Relaxed structures: Cm InGa3N4(010) [wurtzite (11-20)] on I-4 ZnAl2Se4(100)

1 cell of InGa3N4(010) on 1 of ZnAl2Se4(100), with [001] along [010]; the film is strained by +1.8% and −2.4% in the plane and +0.5% along its normal. The learned potential PET-MAD placed the film on the substrate, for up to three pairs of terminations. DFT then relaxed up to 6 Å on each side of the interface, with the rest of the substrate held and the rest of the film rigid, and the same atoms of each slab alone.

The interface (14 Al, 42 Ga, 14 In, 56 N, 28 Se and 7 Zn atoms), relaxed in r2SCAN+rVV10:
161
Lattice="5.5429 0 0 0 10.8518 0 0 0 57.6" pbc="T T F"
Se 1.463 1.282 7.095
Se 4.113 4.137 7.206
Al 2.74 2.65 8.438
Zn 0.349 0.457 8.927
Al 5.171 4.981 9.027
Se 4.135 6.881 9.983
Se 1.454 9.416 10.037
Se 4.095 1.47 10.134
Se 1.417 3.954 10.101
Zn 2.758 5.45 11.484
Al 0.011 8.152 11.465
Al 2.786 10.835 11.452
Se 1.373 1.414 12.782
Se 4.231 3.991 12.834
Se 1.403 6.86 12.925
Se 4.083 9.417 12.869
Zn 0 0 14.237
Al 2.771 2.713 14.237
Al 0 5.426 14.237
Se 4.14 6.86 15.549
Se 1.312 3.991 15.641
Se 1.46 9.417 15.605
Se 4.175 1.435 15.697
Al 2.771 0 17.009
Zn 2.771 5.426 17.009
Al 0 8.139 17.009
Se 1.368 1.435 18.321
Se 4.231 3.991 18.377
Se 4.083 9.417 18.412
Se 1.403 6.86 18.468
Zn 0 0 19.78
Al 2.771 2.713 19.78
Al 0 5.426 19.78
Se 4.146 6.879 21.086
Se 1.456 9.39 21.119
Se 4.172 1.414 21.237
Se 1.319 4.014 21.191
Zn 2.767 5.49 22.54
Al 2.77 10.799 22.536
Al 5.537 8.156 22.555
Se 1.434 1.469 23.797
Se 4.156 3.992 23.897
Se 4.099 9.414 23.986
Se 1.416 6.929 24.067
Al 0.317 5.084 25.049
Zn 5.295 0.426 25.11
Al 2.81 2.633 25.454
Se 1.403 4.005 26.722
Se 3.831 1.034 26.82
N 1.155 7.076 28.813
In 4.911 2.521 28.876
N 1.282 1.689 29.044
N 4.813 4.583 29.062
N 4.971 9.812 29.178
Ga 0.98 5.281 29.295
Ga 5.131 7.964 29.271
Ga 1.032 10.754 29.367
N 3.893 1.661 30.547
In 2.158 7.882 30.515
Ga 2.124 2.421 30.606
N 2.101 4.458 30.67
Ga 3.944 5.171 30.651
N 4.11 7.144 30.672
N 2.143 9.999 30.726
Ga 3.977 10.575 30.669
In 4.87 2.465 32.242
N 1.154 7.085 32.235
N 1.328 1.761 32.295
N 4.864 4.603 32.313
Ga 1.195 5.139 32.327
Ga 4.939 7.866 32.31
N 4.916 9.893 32.321
Ga 1.212 10.65 32.339
N 3.896 1.639 33.928
Ga 2.153 2.438 33.928
N 2.147 4.459 33.927
Ga 3.995 5.225 33.927
N 4.1 7.194 33.928
In 2.112 7.903 33.928
N 2.11 10.04 33.927
Ga 3.993 10.549 33.927
N 1.329 1.768 35.568
In 4.883 2.477 35.569
N 4.882 4.614 35.568
Ga 1.221 5.124 35.567
N 1.125 7.064 35.569
Ga 4.924 7.864 35.568
N 4.918 9.885 35.568
Ga 1.224 10.651 35.568
N 3.896 1.639 37.209
Ga 2.153 2.438 37.209
N 2.147 4.459 37.208
Ga 3.995 5.225 37.208
N 4.1 7.194 37.209
In 2.112 7.903 37.21
N 2.11 10.04 37.208
Ga 3.993 10.549 37.208
N 1.329 1.768 38.849
N 4.882 4.614 38.849
Ga 1.221 5.124 38.849
N 1.125 7.064 38.85
Ga 4.924 7.864 38.849
N 4.918 9.885 38.849
Ga 1.224 10.651 38.849
In 4.883 2.477 38.85
N 3.896 1.639 40.49
Ga 2.153 2.438 40.49
N 2.147 4.459 40.489
Ga 3.995 5.225 40.489
N 4.1 7.194 40.49
In 2.112 7.903 40.491
N 2.11 10.04 40.49
Ga 3.993 10.549 40.489
N 1.329 1.768 42.131
In 4.883 2.477 42.131
N 4.882 4.614 42.13
Ga 1.221 5.124 42.13
N 1.125 7.064 42.131
Ga 4.924 7.864 42.131
N 4.918 9.885 42.13
Ga 1.224 10.651 42.13
N 3.896 1.639 43.772
Ga 2.153 2.438 43.771
N 2.147 4.459 43.771
Ga 3.995 5.225 43.771
N 4.1 7.194 43.771
In 2.112 7.903 43.772
N 2.11 10.04 43.771
Ga 3.993 10.549 43.77
N 1.329 1.768 45.412
In 4.883 2.477 45.412
N 4.882 4.614 45.411
Ga 1.221 5.124 45.411
N 1.125 7.064 45.412
Ga 4.924 7.864 45.412
N 4.918 9.885 45.411
Ga 1.224 10.651 45.411
Ga 2.169 2.438 47.03
N 2.145 4.464 47.016
Ga 3.981 5.223 47.003
N 2.096 10.031 47.033
Ga 3.974 10.565 47.011
N 3.927 1.657 47.097
N 4.102 7.191 47.057
In 2.099 7.892 47.08
N 4.91 4.584 48.618
N 1.347 1.723 48.674
Ga 1.21 5.128 48.67
Ga 4.899 7.841 48.747
N 4.883 9.88 48.681
Ga 1.183 10.608 48.696
In 4.934 2.461 48.809
N 1.118 7.073 48.783
Ga 3.806 5.304 50.004
Ga 3.764 10.724 50.045
Ga 2.366 2.538 50.083
N 2.194 4.381 50.158
N 4.091 7.093 50.347
In 2.216 7.974 50.35
N 2.068 10.008 50.287
N 3.946 1.655 50.498

The strained slab of Cm InGa3N4(010) [wurtzite (11-20)] alone (42 Ga, 14 In and 56 N atoms), relaxed in r2SCAN+rVV10:
112
Lattice="5.5429 0 0 0 10.8518 0 0 0 35.84" pbc="T T F"
N 1.181 7.096 7.09
In 4.98 2.563 7.215
N 1.313 1.69 7.258
N 4.854 4.6 7.312
N 4.977 9.825 7.434
Ga 5.146 7.98 7.503
Ga 1.004 5.315 7.551
Ga 1.042 10.753 7.591
N 3.896 1.665 8.797
Ga 2.134 2.434 8.847
In 2.175 7.901 8.777
N 2.126 4.466 8.914
Ga 3.964 5.193 8.898
N 4.127 7.159 8.917
Ga 3.989 10.574 8.915
N 2.15 10.02 8.972
N 1.337 1.775 10.539
In 4.878 2.477 10.503
N 1.167 7.095 10.491
N 4.878 4.615 10.563
Ga 1.211 5.151 10.576
Ga 4.951 7.875 10.558
N 4.925 9.904 10.575
Ga 1.221 10.66 10.585
N 3.905 1.65 12.179
Ga 2.162 2.45 12.178
N 2.156 4.471 12.178
Ga 4.004 5.237 12.178
N 4.109 7.205 12.178
In 2.121 7.914 12.179
N 2.119 10.052 12.178
Ga 4.001 10.561 12.177
N 1.337 1.78 13.819
In 4.892 2.488 13.819
N 4.891 4.626 13.819
Ga 1.23 5.135 13.818
N 1.134 7.076 13.819
Ga 4.933 7.876 13.819
N 4.927 9.897 13.818
Ga 1.233 10.662 13.818
N 3.905 1.65 15.46
Ga 2.162 2.45 15.46
N 2.156 4.471 15.459
Ga 4.004 5.237 15.459
N 4.109 7.205 15.46
In 2.121 7.914 15.46
N 2.119 10.052 15.459
Ga 4.001 10.561 15.459
N 1.337 1.78 17.1
In 4.892 2.488 17.101
N 4.891 4.626 17.1
Ga 1.23 5.135 17.099
N 1.134 7.076 17.1
Ga 4.933 7.876 17.1
N 4.927 9.897 17.099
Ga 1.233 10.662 17.099
N 3.905 1.65 18.741
Ga 2.162 2.45 18.741
N 2.156 4.471 18.74
Ga 4.004 5.237 18.74
N 4.109 7.205 18.741
In 2.121 7.914 18.741
N 2.119 10.052 18.74
Ga 4.001 10.561 18.74
N 1.337 1.78 20.381
In 4.892 2.488 20.382
N 4.891 4.626 20.381
Ga 1.23 5.135 20.38
N 1.134 7.076 20.382
Ga 4.933 7.876 20.381
N 4.927 9.897 20.381
Ga 1.233 10.662 20.381
N 3.905 1.65 22.022
Ga 2.162 2.45 22.022
N 2.156 4.471 22.021
Ga 4.004 5.237 22.021
N 4.109 7.205 22.022
In 2.121 7.914 22.022
N 2.119 10.052 22.021
Ga 4.001 10.561 22.021
N 1.337 1.78 23.662
In 4.892 2.488 23.663
N 4.891 4.626 23.662
Ga 1.23 5.135 23.661
N 1.134 7.076 23.663
Ga 4.933 7.876 23.662
N 4.927 9.897 23.662
Ga 1.233 10.662 23.662
N 3.936 1.669 25.347
Ga 2.177 2.45 25.281
N 2.154 4.476 25.267
Ga 3.99 5.234 25.254
N 4.111 7.203 25.308
In 2.107 7.904 25.33
N 2.105 10.043 25.284
Ga 3.983 10.577 25.262
N 1.356 1.735 26.925
N 4.919 4.595 26.868
Ga 1.219 5.14 26.921
N 4.892 9.892 26.931
Ga 1.192 10.62 26.947
N 1.127 7.085 27.034
Ga 4.908 7.853 26.998
In 4.943 2.473 27.06
Ga 2.375 2.549 28.334
Ga 3.815 5.316 28.255
Ga 3.773 10.736 28.296
N 2.203 4.393 28.409
N 2.077 10.02 28.538
N 4.1 7.105 28.598
In 2.225 7.986 28.6
N 3.955 1.667 28.748
